Relaxed structures: P42/mnm FeGa3(111) on P63/mmc WSe2(0001)

1 cell of FeGa3(111) on 7 of WSe2(0001), with [01-1] along [5-4-10]; the film is strained by +0.1% and −3.0% in the plane and +1.0% along its normal. The learned potential PET-MAD placed the film on the substrate, for up to three pairs of terminations. DFT then relaxed up to 6 Å on each side of the interface, with the rest of the substrate held and the rest of the film rigid, and the same atoms of each slab alone.

The interface (28 Fe, 84 Ga, 56 Se and 28 W atoms), relaxed in r2SCAN+rVV10:
196
Lattice="-1.6497 8.5719 0 -6.5986 -5.7146 0 0 0 64" pbc="T T F"
Se -6.592 -1.912 6.787
Se -3.293 -1.912 6.787
Se -4.942 0.946 6.787
Se -1.643 0.946 6.787
Se -6.592 3.803 6.787
Se -3.293 3.803 6.787
Se -1.643 6.66 6.787
W -6.595 -3.817 8.45
W -4.945 -0.959 8.45
W -1.646 -0.959 8.45
W -6.595 1.898 8.45
W -3.296 1.898 8.45
W -4.945 4.755 8.45
W -1.646 4.755 8.45
Se -6.595 -1.912 10.111
Se -3.296 -1.912 10.111
Se -4.945 0.945 10.111
Se -1.646 0.945 10.111
Se -6.595 3.803 10.111
Se -3.296 3.803 10.111
Se -1.646 6.66 10.111
Se -6.599 -3.81 13.427
Se -4.949 -0.952 13.427
Se -1.65 -0.952 13.427
Se -6.599 1.905 13.427
Se -3.299 1.905 13.427
Se -4.949 4.762 13.427
Se -1.65 4.762 13.427
W -6.599 -1.905 15.093
W -3.299 -1.905 15.093
W -4.949 0.952 15.093
W -1.65 0.952 15.093
W -6.599 3.81 15.093
W -3.299 3.81 15.093
W -1.65 6.667 15.093
Se -6.599 -3.81 16.759
Se -4.949 -0.952 16.759
Se -1.65 -0.952 16.759
Se -6.599 1.905 16.759
Se -3.299 1.905 16.759
Se -4.949 4.762 16.759
Se -1.65 4.762 16.759
Se -6.599 -1.905 19.968
Se -3.299 -1.905 19.968
Se -4.949 0.952 19.968
Se -1.65 0.952 19.968
Se -6.599 3.81 19.968
Se -3.299 3.81 19.968
Se -1.65 6.667 19.968
W -6.599 -3.81 21.635
W -4.949 -0.952 21.635
W -1.65 -0.952 21.635
W -6.599 1.905 21.635
W -3.299 1.905 21.635
W -4.949 4.762 21.635
W -1.65 4.762 21.635
Se -6.599 -1.905 23.301
Se -3.299 -1.905 23.301
Se -4.949 0.952 23.301
Se -1.65 0.952 23.301
Se -6.599 3.81 23.301
Se -3.299 3.81 23.301
Se -1.65 6.667 23.301
Se -4.986 -2.863 26.504
Se -6.616 -0.007 26.502
Se -3.312 0.013 26.519
Se -0.006 0.006 26.518
Se -4.942 2.832 26.523
Se -1.665 2.839 26.494
Se -3.294 5.707 26.519
W -4.979 4.751 28.148
W -6.658 -3.797 28.19
W -4.971 -0.953 28.165
W -1.665 -0.938 28.169
W -6.612 1.883 28.174
W -3.261 1.916 28.203
W -1.628 4.697 28.174
Se -4.968 -2.853 29.813
Se -6.612 -0.014 29.849
Se -0.01 -0.004 29.843
Se -4.962 2.859 29.818
Se -3.313 5.692 29.786
Se -3.316 -0.035 29.869
Se -1.645 2.866 29.991
Ga -2.836 -1.988 31.846
Ga -5.598 3.081 32.527
Fe -1.454 2.928 32.604
Ga -5.815 -3.216 32.653
Ga -1.214 0.537 32.706
Ga -6.834 -0.675 33.01
Ga -2.965 4.747 33.13
Ga -3.44 1.884 33.235
Fe -5.396 5.268 33.571
Fe -1.701 -1.454 33.719
Ga -4.056 -0.782 33.826
Fe -5.487 1.064 34.045
Ga -7.767 1.505 34.357
Ga -5.756 3.397 34.902
Ga -1.301 2.752 35.077
Ga -5.155 -2.73 35.367
Ga -1.896 -0.02 35.46
Ga -4.016 5.785 35.546
Ga -6.217 -0.327 36.088
Ga -4.137 1.439 36.088
Fe -6.46 1.991 36.548
Ga -6.314 -4.816 36.898
Fe -6.589 -2.418 37.147
Ga -1.844 6.656 37.138
Fe -2.042 1.511 37.168
Ga -5.114 3.754 37.347
Ga -2.297 3.881 37.412
Fe -3.797 5.595 37.866
Ga -4.451 -2.37 38.166
Ga -2.41 -0.597 38.166
Ga -6.189 1.714 38.845
Ga -6.739 -1.002 39.017
Ga -3.442 1.852 39.02
Ga -0.694 1.999 39.19
Ga -4.483 4.303 39.865
Ga -2.437 6.061 39.87
Fe -3.089 -1.887 40.169
Ga -4.586 -0.174 40.576
Ga -5.04 -2.969 40.843
Ga -1.738 -0.111 40.84
Fe -6.903 0.432 40.838
Fe -4.834 2.206 40.847
Ga -7.15 2.812 41.108
Fe -0.397 1.669 41.517
Ga -7.258 -1.665 41.816
Ga -2.701 2.276 41.816
Ga -2.789 -2.212 42.496
Ga -4.988 3.644 42.667
Ga -1.692 6.498 42.67
Ga -5.542 0.93 42.841
Ga -5.636 -3.579 43.52
Ga -1.083 0.377 43.516
Fe -1.339 2.759 43.82
Ga -2.836 4.472 44.227
Ga -6.587 -1.18 44.491
Ga -3.29 1.677 44.493
Fe -5.153 5.078 44.489
Fe -3.083 6.852 44.498
Ga -3.75 -1.113 44.759
Fe -5.245 0.6 45.167
Ga -7.55 1.208 45.467
Ga -5.508 2.981 45.467
Ga -1.039 2.434 46.146
Ga -4.891 -3.142 46.321
Ga -1.588 -0.282 46.318
Ga -3.792 5.576 46.491
Ga -5.932 -0.691 47.167
Ga -3.886 1.067 47.171
Fe -6.187 1.691 47.471
Ga -6.035 -5.168 47.877
Fe -6.282 -2.788 48.148
Fe -1.753 1.152 48.14
Ga -4.837 3.466 48.142
Ga -1.54 6.323 48.144
Ga -2 3.533 48.409
Fe -3.495 5.246 48.818
Ga -4.15 -2.718 49.117
Ga -2.108 -0.945 49.118
Ga -5.888 1.366 49.797
Ga -6.437 -1.35 49.969
Ga -3.14 1.504 49.972
Ga -0.392 1.651 50.142
Ga -4.181 3.955 50.817
Ga -2.136 5.713 50.822
Fe -2.787 -2.235 51.121
Ga -4.284 -0.522 51.528
Ga -4.798 -3.299 51.627
Ga -1.478 -0.442 51.839
Fe -6.602 0.085 51.79
Fe -4.529 1.871 51.82
Ga -6.87 2.48 52.039
Fe -6.744 -4.361 52.455
Ga -6.992 -1.971 52.866
Ga -2.419 1.956 52.893
Ga -4.25 6.026 53.434
Ga -1.443 6.18 53.569
Ga -4.69 3.217 53.725
Ga -5.24 0.572 53.8
Ga -5.228 -3.817 54.101
Ga -0.807 0.092 54.623
Fe -0.919 2.438 54.916
Ga -2.519 4.136 55.212
Fe -2.882 6.507 55.349
Fe -4.973 4.81 55.462
Ga -3.522 -1.251 55.726
Ga -6.368 -1.39 55.751
Ga -2.847 1.419 55.883
Fe -5.041 0.484 56.076
Ga -7.35 1.039 56.246
Ga -5.227 2.745 56.435
Ga -5.617 -3.793 56.49
Ga -3.672 5.582 57.297

The strained slab of P42/mnm FeGa3(111) alone (28 Fe and 84 Ga atoms), relaxed in r2SCAN+rVV10:
112
Lattice="-1.6497 8.5719 0 -6.5986 -5.7146 0 0 0 40.32" pbc="T T F"
Ga -2.763 -2.123 7.399
Ga -5.846 -3.212 8.239
Ga -5.636 3.043 8.185
Ga -1.25 0.646 8.416
Fe -1.44 2.983 8.552
Ga -6.823 -0.697 8.798
Ga -2.947 4.748 8.906
Ga -3.458 1.963 8.978
Fe -5.424 5.269 9.152
Fe -1.709 -1.429 9.289
Ga -4.033 -0.767 9.388
Fe -5.491 1.063 9.732
Ga -7.775 1.526 10.015
Ga -5.767 3.421 10.555
Ga -1.312 2.744 10.843
Ga -5.214 -2.703 10.958
Ga -1.898 -0.019 11.103
Ga -4.061 5.825 11.185
Ga -6.212 -0.331 11.785
Ga -4.138 1.424 11.779
Fe -6.465 1.995 12.2
Ga -6.307 -4.811 12.575
Fe -6.571 -2.424 12.841
Ga -1.842 6.652 12.807
Fe -2.041 1.489 12.854
Ga -5.115 3.76 13
Ga -2.289 3.872 13.104
Fe -3.793 5.591 13.533
Ga -4.447 -2.373 13.832
Ga -2.406 -0.601 13.832
Ga -6.185 1.71 14.511
Ga -6.735 -1.006 14.683
Ga -3.438 1.848 14.686
Ga -0.69 1.995 14.857
Ga -4.479 4.299 15.532
Ga -2.433 6.057 15.536
Fe -3.085 -1.891 15.836
Ga -4.582 -0.178 16.243
Ga -5.036 -2.973 16.509
Ga -1.735 -0.115 16.507
Fe -6.899 0.428 16.505
Fe -4.83 2.202 16.514
Ga -7.146 2.809 16.775
Fe -0.393 1.665 17.183
Ga -7.254 -1.669 17.483
Ga -2.697 2.273 17.483
Ga -2.785 -2.216 18.162
Ga -4.984 3.64 18.334
Ga -1.688 6.494 18.337
Ga -5.538 0.927 18.507
Ga -5.632 -3.583 19.187
Ga -1.079 0.374 19.183
Fe -1.335 2.755 19.486
Ga -2.832 4.468 19.893
Ga -6.583 -1.183 20.158
Ga -3.286 1.673 20.16
Fe -5.149 5.074 20.155
Fe -3.079 6.848 20.164
Ga -3.746 -1.117 20.425
Fe -5.241 0.596 20.834
Ga -7.546 1.204 21.133
Ga -5.504 2.977 21.134
Ga -1.035 2.43 21.813
Ga -4.887 -3.146 21.988
Ga -1.585 -0.285 21.985
Ga -3.788 5.573 22.158
Ga -5.928 -0.695 22.833
Ga -3.882 1.063 22.837
Fe -6.183 1.687 23.137
Ga -6.031 -5.172 23.544
Fe -6.278 -2.792 23.815
Fe -1.749 1.148 23.806
Ga -4.833 3.463 23.808
Ga -1.536 6.319 23.811
Ga -1.996 3.529 24.076
Fe -3.491 5.242 24.485
Ga -4.146 -2.722 24.784
Ga -2.104 -0.949 24.784
Ga -5.884 1.362 25.463
Ga -6.433 -1.354 25.635
Ga -3.137 1.5 25.638
Ga -0.388 1.647 25.808
Ga -4.178 3.951 26.484
Ga -2.132 5.709 26.488
Fe -2.783 -2.239 26.788
Ga -4.28 -0.526 27.195
Ga -4.794 -3.303 27.294
Ga -1.474 -0.446 27.506
Fe -6.598 0.081 27.457
Fe -4.526 1.867 27.486
Ga -6.867 2.477 27.706
Fe -6.74 -4.365 28.122
Ga -6.989 -1.975 28.532
Ga -2.415 1.952 28.559
Ga -4.247 6.023 29.1
Ga -1.439 6.176 29.235
Ga -4.686 3.214 29.391
Ga -5.236 0.568 29.467
Ga -5.224 -3.821 29.767
Ga -0.803 0.088 30.29
Fe -0.915 2.434 30.582
Ga -2.515 4.132 30.879
Fe -2.878 6.503 31.015
Fe -4.969 4.806 31.129
Ga -6.364 -1.394 31.417
Ga -3.518 -1.255 31.392
Ga -2.844 1.415 31.55
Fe -5.037 0.481 31.743
Ga -7.346 1.036 31.913
Ga -5.223 2.741 32.102
Ga -5.613 -3.797 32.157
Ga -3.668 5.578 32.963

The strained slab of P42/mnm FeGa3(111) alone (28 Fe and 84 Ga atoms), relaxed in r2SCAN+rVV10:
112
Lattice="-1.6497 8.5719 0 -6.5986 -5.7146 0 0 0 38.4" pbc="T T F"
Ga -6.182 -5.258 6.739
Ga -4.248 -3.613 6.708
Ga -5.887 -1.529 7.154
Ga -1.447 2.335 7.153
Fe -1.538 4.622 7.318
Ga -3.089 6.416 7.495
Ga -6.94 0.9 7.638
Ga -3.691 3.732 7.632
Fe -3.729 -1.543 8.039
Fe -1.71 0.196 8.039
Ga -4.063 0.871 7.977
Fe -5.625 2.665 8.517
Ga -4.126 -3.566 9.203
Ga -7.914 3.141 9.221
Ga -1.347 4.405 9.607
Ga -5.163 -1.045 9.81
Ga -2.002 1.688 9.809
Ga -2.369 -1.081 9.997
Ga -6.229 1.304 10.537
Ga -4.179 3.075 10.528
Fe -6.477 3.665 11.011
Ga -6.342 -3.155 11.351
Fe -6.589 -0.774 11.63
Fe -2.072 3.135 11.625
Ga -5.133 5.425 11.736
Ga -1.814 8.299 11.756
Ga -2.313 5.513 11.889
Fe -2.16 -1.332 12.325
Ga -4.465 -0.724 12.625
Ga -2.423 1.049 12.625
Ga -6.202 3.359 13.304
Ga -6.752 0.644 13.476
Ga -3.455 3.497 13.479
Ga -0.707 3.644 13.649
Ga -4.496 5.949 14.324
Ga -2.45 7.707 14.329
Fe -3.102 -0.242 14.628
Ga -4.599 1.472 15.035
Ga -5.053 -1.324 15.302
Ga -1.752 1.534 15.299
Fe -6.916 2.077 15.297
Fe -4.847 3.852 15.306
Ga -5.513 -4.114 15.567
Fe -7.008 -2.401 15.976
Ga -7.271 -0.02 16.275
Ga -2.714 3.922 16.275
Ga -2.803 -0.566 16.954
Ga -5.001 5.29 17.126
Ga -1.705 8.143 17.129
Ga -5.555 2.576 17.299
Ga -5.649 -1.934 17.979
Ga -1.096 2.023 17.975
Fe -1.352 4.405 18.279
Ga -2.849 6.118 18.686
Fe -3.516 -1.849 18.948
Ga -6.6 0.466 18.95
Fe -1.447 -0.074 18.957
Ga -3.303 3.322 18.952
Ga -3.763 0.532 19.218
Fe -5.258 2.246 19.626
Ga -7.563 2.853 19.926
Ga -5.521 4.626 19.926
Ga -1.052 4.08 20.605
Ga -4.904 -1.497 20.78
Ga -1.601 1.364 20.777
Ga -2.155 -1.35 20.95
Ga -5.945 0.954 21.625
Ga -3.899 2.712 21.63
Fe -6.2 3.336 21.929
Ga -6.048 -3.523 22.336
Fe -6.295 -1.143 22.607
Fe -1.766 2.797 22.598
Ga -4.85 5.112 22.601
Ga -1.553 7.968 22.603
Ga -2.013 5.178 22.868
Fe -3.508 6.892 23.277
Ga -4.163 -1.073 23.576
Ga -2.121 0.7 23.577
Ga -5.901 3.011 24.256
Ga -6.45 0.295 24.427
Ga -3.154 3.149 24.43
Ga -7.004 -2.419 24.601
Ga -4.195 5.6 25.276
Ga -2.149 7.358 25.28
Fe -2.8 -0.59 25.58
Ga -4.297 1.123 25.987
Ga -4.789 -1.662 26.215
Ga -1.457 1.218 26.237
Fe -6.618 1.716 26.253
Fe -4.546 3.511 26.265
Ga -5.231 -4.462 26.525
Fe -6.721 -2.732 26.969
Ga -6.989 -0.362 27.316
Ga -2.438 3.571 27.329
Ga -2.622 -0.821 27.851
Ga -8.053 2.034 28.04
Ga -4.667 4.973 28.067
Ga -5.267 2.232 28.261
Ga -5.317 -2.218 28.904
Ga -0.815 1.643 28.968
Fe -1.062 4.034 29.35
Fe -3.138 -2.067 29.84
Fe -1.306 -0.5 29.757
Ga -2.53 5.756 29.924
Ga -6.358 0.12 30.188
Ga -2.959 2.936 30.216
Ga -3.513 0.307 30.363
Fe -5.109 2.044 30.534
Ga -7.414 2.632 30.679
Ga -5.184 4.339 30.706
Ga -6.895 -2.443 31.361
Ga -4.489 -1.934 31.702
